Relaxed surfaces of NaS (P-62m)

Miller indices refer to the conventional cell with roughly a = 7.5 Å, c = 5.3 Å. A slab's termination, or an adsorbate's site, needn't be the most stable one. Unless it was free, the lattice is the bulk crystal's, which may come from another functional.

A (11-20) slab (18 Na and 18 S atoms), relaxed in r2SCAN+rVV10 with the first 12 atoms held:
36
Lattice="5.3358 0 0 0 13.0605 0 0 0 25.134" pbc="T T F"
Na 2.668 6.53 11.18
Na 2.668 2.026 11.441
Na 2.668 11.034 11.441
S 1.064 0 12.611
S 4.272 0 12.611
S 1.595 4.354 12.611
S 3.741 4.354 12.611
S 1.595 8.707 12.611
S 3.741 8.707 12.611
Na 0 6.53 13.696
Na 0 2.326 13.954
Na 0 10.735 13.954
Na 2.668 0 7.655
Na 2.668 4.494 7.888
Na 2.668 8.566 7.888
S 1.582 2.179 8.836
S 3.754 2.179 8.836
S 1.061 6.53 8.814
S 4.275 6.53 8.814
S 1.582 10.881 8.836
S 3.754 10.881 8.836
Na 0 0 9.941
Na 0 4.196 10.193
Na 0 8.864 10.193
Na 2.668 0 14.941
Na 2.668 4.511 15.202
Na 2.668 8.549 15.202
S 1.6 2.171 16.412
S 3.736 2.171 16.412
S 1.078 6.53 16.39
S 4.258 6.53 16.39
S 1.6 10.89 16.412
S 3.736 10.89 16.412
Na 0 0 17.189
Na 0 4.207 17.395
Na 0 8.853 17.395

A (10-10) slab (12 Na and 12 S atoms), relaxed in r2SCAN+rVV10:
24
Lattice="5.3358 0 0 0 7.5405 0 0 0 26.0017" pbc="T T F"
S 1.597 0.024 7.594
S 3.739 0.024 7.594
Na 0 2.162 7.608
Na 2.668 5.144 7.829
S 1.068 3.772 9.664
S 4.268 3.772 9.664
Na 0 6.521 9.704
Na 2.668 1.373 9.756
Na 2.668 4.952 11.727
Na 0 2.424 12.032
S 1.59 7.538 11.963
S 3.746 7.538 11.963
S 1.59 3.768 14.039
S 3.746 3.768 14.039
Na 0 6.194 13.97
Na 2.668 1.181 14.274
Na 2.668 5.143 16.246
S 1.068 0.002 16.338
S 4.268 0.002 16.338
Na 0 2.751 16.298
Na 2.668 1.373 18.173
S 1.597 3.795 18.407
S 3.739 3.795 18.407
Na 0 5.932 18.393

A (11-20) slab (36 Na and 36 S atoms), relaxed in r2SCAN+rVV10 with the first 30 atoms held:
72
Lattice="5.3358 0 0 0 26.1211 0 0 0 26.1308" pbc="T T F"
Na 2.668 6.53 11.18
Na 2.668 19.591 11.18
Na 2.668 2.026 11.441
Na 2.668 11.034 11.441
Na 2.668 15.087 11.441
Na 2.668 24.095 11.441
S 1.064 0 12.611
S 4.272 0 12.611
S 1.595 4.354 12.611
S 3.741 4.354 12.611
S 1.595 8.707 12.611
S 3.741 8.707 12.611
S 1.064 13.061 12.611
S 4.272 13.061 12.611
S 1.595 17.414 12.611
S 3.741 17.414 12.611
S 1.595 21.768 12.611
S 3.741 21.768 12.611
Na 0 6.53 13.696
Na 0 19.591 13.696
Na 0 2.326 13.954
Na 0 10.735 13.954
Na 0 15.386 13.954
Na 0 23.795 13.954
Na 2.668 0 14.951
Na 2.668 13.061 14.951
Na 2.668 4.504 15.211
Na 2.668 8.556 15.211
Na 2.668 17.565 15.211
Na 2.668 21.617 15.211
Na 2.668 0.004 7.639
Na 2.668 8.573 7.81
Na 2.668 17.562 7.813
Na 2.668 4.491 7.851
Na 2.668 21.637 7.864
S 1.584 2.179 8.848
S 3.752 2.179 8.848
S 1.063 6.505 8.824
S 4.273 6.505 8.824
S 1.062 19.619 8.813
S 4.274 19.619 8.813
S 1.583 23.958 8.843
S 3.753 23.958 8.843
S 1.613 10.823 8.887
S 3.723 10.823 8.887
S 1.616 15.298 8.88
S 3.72 15.298 8.88
Na 0 13.061 9.603
Na 0 26.115 9.923
Na 0 4.2 10.144
Na 0 8.862 10.133
Na 0 17.279 10.164
Na 0 21.918 10.173
S 1.602 2.185 16.433
S 3.733 2.185 16.433
S 1.601 15.225 16.449
S 3.735 15.225 16.449
S 1.078 19.599 16.406
S 4.258 19.599 16.406
S 1.6 23.968 16.432
S 3.735 23.968 16.432
S 1.603 10.864 16.453
S 3.733 10.864 16.453
S 1.067 6.52 16.554
S 4.269 6.52 16.554
Na 0 13.079 17.193
Na 0 26.104 17.21
Na 0 17.274 17.404
Na 0 21.913 17.403
Na 0 4.079 17.519
Na 0 8.973 17.511
Na 2.668 6.533 18.825

A (11-20) slab (36 Na and 36 S atoms), relaxed in r2SCAN+rVV10 with the first 30 atoms held:
72
Lattice="5.3358 0 0 0 26.1211 0 0 0 26.1308" pbc="T T F"
Na 2.668 6.53 11.18
Na 2.668 19.591 11.18
Na 2.668 2.026 11.441
Na 2.668 11.034 11.441
Na 2.668 15.087 11.441
Na 2.668 24.095 11.441
S 1.064 0 12.611
S 4.272 0 12.611
S 1.595 4.354 12.611
S 3.741 4.354 12.611
S 1.595 8.707 12.611
S 3.741 8.707 12.611
S 1.064 13.061 12.611
S 4.272 13.061 12.611
S 1.595 17.414 12.611
S 3.741 17.414 12.611
S 1.595 21.768 12.611
S 3.741 21.768 12.611
Na 0 6.53 13.696
Na 0 19.591 13.696
Na 0 2.326 13.954
Na 0 10.735 13.954
Na 0 15.386 13.954
Na 0 23.795 13.954
Na 2.668 0 14.951
Na 2.668 13.061 14.951
Na 2.668 4.504 15.211
Na 2.668 8.556 15.211
Na 2.668 17.565 15.211
Na 2.668 21.617 15.211
Na 2.668 0.005 7.636
Na 2.668 8.563 7.814
Na 2.668 17.571 7.813
Na 2.668 4.492 7.859
Na 2.668 21.636 7.865
S 1.589 2.178 8.844
S 3.747 2.178 8.844
S 1.058 6.512 8.818
S 4.278 6.512 8.818
S 1.058 19.615 8.812
S 4.278 19.615 8.812
S 1.589 23.955 8.841
S 3.747 23.955 8.841
S 1.62 10.832 8.881
S 3.716 10.832 8.881
S 1.621 15.296 8.878
S 3.715 15.296 8.878
Na 0 13.064 9.638
Na 0 -0.002 9.925
Na 0 4.196 10.159
Na 0 8.855 10.153
Na 0 17.282 10.169
Na 0 21.926 10.175
S 1.607 2.161 16.434
S 3.729 2.161 16.434
S 1.607 10.893 16.448
S 3.729 10.893 16.448
S 1.605 15.23 16.443
S 3.731 15.23 16.443
S 1.073 19.596 16.402
S 4.263 19.596 16.402
S 1.605 23.959 16.432
S 3.731 23.959 16.432
S 1.287 6.525 16.525
S 4.049 6.525 16.525
Na 0 4.216 17.188
Na 0 8.84 17.171
Na 0 13.077 17.187
Na 0 26.105 17.197
Na 0 17.271 17.396
Na 0 21.915 17.395
Na 2.668 6.56 18.731

A (10-11) slab (36 Na and 36 S atoms), relaxed in r2SCAN+rVV10 with the first 26 atoms held:
72
Lattice="9.2374 0 0 3.0821 13.7677 0 0 0 27.2157" pbc="T T F"
Na 2.5 6.815 11.542
Na 8.66 13.699 11.542
Na 8.356 2.265 12.136
S 10.163 4.544 12.088
Na 5.279 9.149 12.136
S 7.086 11.428 12.088
Na 2.713 2.494 12.824
S 5.55 2.481 12.784
S 2.472 9.365 12.784
Na 8.873 9.378 12.824
S 0.926 0.414 13.466
S 7.086 7.298 13.466
Na 5.068 5.208 13.608
Na 11.228 12.091 13.608
S 2.165 5.098 13.75
S 8.325 11.982 13.75
S 6.779 3.031 14.432
Na 8.66 5.153 14.392
S 3.701 9.914 14.432
Na 5.583 12.037 14.392
Na 5.068 0.795 15.079
S 2.165 0.968 15.127
Na 1.991 7.679 15.079
S 8.325 7.852 15.127
Na 8.66 1.309 15.674
Na 5.583 8.193 15.674
Na 5.19 12.354 7.595
S 7.229 3.214 7.95
S 4.205 9.915 7.908
Na 5.46 1.166 8.245
Na 2.281 7.881 8.229
S 2.569 1.153 8.394
S 8.794 8.101 8.547
Na 5.965 7.851 8.616
Na 8.9 1.201 8.731
S 10.17 12.791 9.202
S 3.958 5.906 9.28
Na 1.962 3.816 9.54
S 5.34 10.562 9.617
Na 8.23 10.655 9.594
S 8.379 3.671 9.694
S 3.577 1.548 10.24
Na 5.627 3.821 10.173
Na 2.539 10.65 10.156
S 9.848 8.556 10.352
Na 8.199 6.264 10.796
S 5.203 6.493 10.934
S 11.358 13.32 10.918
Na 5.044 13.151 11.02
Na 8.393 10.507 16.191
S 4.038 5.983 16.303
S 10.209 12.795 16.279
Na 2.196 3.595 16.41
S 8.638 3.858 16.856
Na 2.712 10.733 17.039
S 5.689 10.791 16.979
Na 5.735 3.86 17.058
S 4.005 1.721 17.519
Na 8.153 6.46 17.605
S 10.138 8.586 17.601
Na 5.083 13.523 17.711
S 5.297 6.525 17.963
S 11.4 13.316 17.994
Na 8.594 13.464 18.474
Na 2.486 6.288 18.606
S 9.676 4.336 18.665
S 6.658 11.273 18.824
Na 7.882 2.235 18.995
Na 4.855 9.066 18.966
S 5.123 2.26 19.262
S 2.127 8.993 19.318
Na 8.916 9.943 19.6

A (11-22) slab (30 Na and 30 S atoms), relaxed in r2SCAN+rVV10 with the first 24 atoms held:
60
Lattice="9.2374 0 0 0 13.0605 0 0 0 26.5846" pbc="T T F"
Na 8.356 0 11.766
Na 8.146 4.205 11.915
Na 8.146 8.856 11.915
S 5.243 4.354 12.015
S 0.619 6.53 12.007
S 5.243 8.707 12.015
S 5.55 0 12.449
S 0.926 2.177 12.441
S 0.926 10.884 12.441
Na 2.713 0 12.49
Na 2.5 4.504 12.641
Na 2.5 8.556 12.641
Na 5.279 6.53 13.943
Na 5.068 2.326 14.092
Na 5.068 10.735 14.092
S 6.779 0 14.185
S 2.165 2.177 14.193
S 2.165 10.884 14.193
S 7.086 4.354 14.619
S 2.472 6.53 14.626
S 7.086 8.707 14.619
Na 8.873 6.53 14.668
Na 8.66 2.026 14.819
Na 8.66 11.034 14.819
Na 5.482 0.127 7.684
S 7.258 10.949 8.011
S 2.686 13.018 8.032
Na 9.051 0.074 8.099
S 7.292 2.197 8.065
Na 8.308 8.566 8.424
Na 2.003 2.218 9.779
Na 2.105 10.888 9.83
S 8.45 10.876 9.804
S 3.751 0.027 9.888
S 8.421 2.1 9.882
Na 2.355 6.48 9.89
S 4.016 4.345 10.247
S 8.775 6.487 10.156
S 4.078 8.671 10.201
Na 5.694 2.091 10.353
Na 5.858 6.452 10.369
Na 5.656 11.027 10.375
Na 2.118 0.009 16.026
Na 1.967 4.163 16.216
Na 1.964 8.887 16.225
S 8.269 4.346 16.42
S 8.264 8.721 16.422
S 3.587 6.528 16.456
S 8.678 13.059 16.741
Na 5.778 0.001 16.785
S 3.934 2.114 16.786
S 3.927 10.944 16.772
Na 5.486 4.416 16.964
Na 5.48 8.641 16.965
Na 7.907 2.157 18.268
Na 7.897 10.909 18.271
S 5.115 2.144 18.577
S 5.101 10.917 18.567
S 0.421 13.058 18.644
Na 3.326 0.007 18.926

A (11-21) slab (24 Na and 24 S atoms), relaxed in r2SCAN+rVV10 with the first 21 atoms held:
48
Lattice="9.2374 0 0 0.0045 9.2374 0 0 0 26.8299" pbc="T T F"
Na 3.668 3.667 11.474
Na 6.746 0.374 11.687
Na 0.378 6.746 11.687
S 6.779 6.775 11.717
S 4.004 0.924 12.023
Na 1.101 1.1 11.989
S 0.926 4.003 12.023
Na 7.26 3.969 12.2
Na 3.972 7.258 12.2
S 5.243 2.163 13.262
S 2.165 5.242 13.262
S 8.632 8.628 13.568
Na 6.75 6.747 14.553
S 0.619 0.619 14.796
Na 3.455 0.589 14.766
Na 0.591 3.455 14.766
S 7.086 4.005 15.103
Na 4.183 4.181 15.068
S 4.008 7.084 15.103
Na 7.05 1.102 15.279
Na 1.105 7.049 15.279
S 2.483 2.482 7.405
Na 0.637 0.637 8.331
Na 6.355 3.502 8.627
Na 3.505 6.353 8.627
S 3.664 3.662 8.721
S 7.041 0.882 8.776
S 0.886 7.041 8.776
Na 4.072 0.986 9.204
Na 0.988 4.072 9.204
Na 7.467 7.463 9.154
S 8.242 2.127 10.088
S 2.131 8.241 10.088
S 5.676 5.673 10.255
S 8.28 5.271 16.343
S 5.275 8.278 16.343
S 2.548 2.546 16.579
Na 6.474 3.613 17.815
Na 3.617 6.472 17.815
Na 0.694 0.694 17.888
S 3.677 3.675 17.995
S 7.082 0.988 18.066
S 0.991 7.082 18.066
Na 7.543 7.539 18.056
Na 4.207 0.852 18.381
Na 0.854 4.207 18.381
S 8.216 2.268 19.337
S 2.273 8.215 19.337

A (10-12) slab (30 Na and 30 S atoms), relaxed in r2SCAN+rVV10 with the first 24 atoms held:
60
Lattice="7.5405 0 0 0 14.1085 0 0 0 28.3234" pbc="T T F"
Na 5.113 7.928 11.744
S 3.77 10.484 11.849
S 0 3.634 12.35
Na 1.343 6.189 12.455
Na 2.6 12.966 12.568
S 3.77 1.418 12.681
S 0 8.669 13.164
Na 4.855 4.036 13.334
Na 6.11 11.09 13.334
S 0 13.511 13.504
S 3.77 6.654 13.988
Na 2.6 9.215 14.1
Na 1.343 1.883 14.214
S 0 4.438 14.319
S 3.77 11.697 14.819
Na 5.113 0.144 14.924
Na 6.371 6.921 15.038
S 0 9.481 15.151
S 3.77 2.624 15.634
Na 2.34 5.045 15.804
Na 1.085 12.099 15.804
S 3.77 7.466 15.974
S 0 0.609 16.457
Na 6.371 3.169 16.57
S 0.055 1.687 7.603
Na 1.172 4.346 7.812
S 0.115 6.852 8.254
Na 5.046 2.273 8.564
S 3.743 4.679 8.989
Na 2.672 7.361 9.111
Na 1.292 0.114 9.448
S 0.006 2.544 9.564
S 3.575 10.064 9.762
Na 6.358 5.112 10.007
Na 5.088 12.249 10.21
S 0.082 7.489 10.295
S 3.799 0.635 10.667
Na 2.356 3.125 10.911
Na 1.076 9.98 10.926
S 3.769 5.458 10.991
S 0.018 12.715 11.492
Na 6.383 1.213 11.711
Na 5.103 9.876 16.67
S 3.847 12.467 16.838
Na 1.346 8.165 17.269
Na 2.593 0.856 17.447
S 7.532 5.742 17.352
S 3.742 3.401 17.64
S 0.034 10.507 18.016
Na 4.843 6.006 18.204
S 0.041 1.329 18.474
Na 6.456 12.944 18.52
Na 1.203 3.822 18.922
S 3.616 8.446 18.896
Na 2.676 11.07 19.045
S 7.428 6.275 19.426
Na 6.163 8.806 19.715
S 0.205 10.952 20.111
Na 1.49 8.377 20.698
S 3.889 9.387 20.818
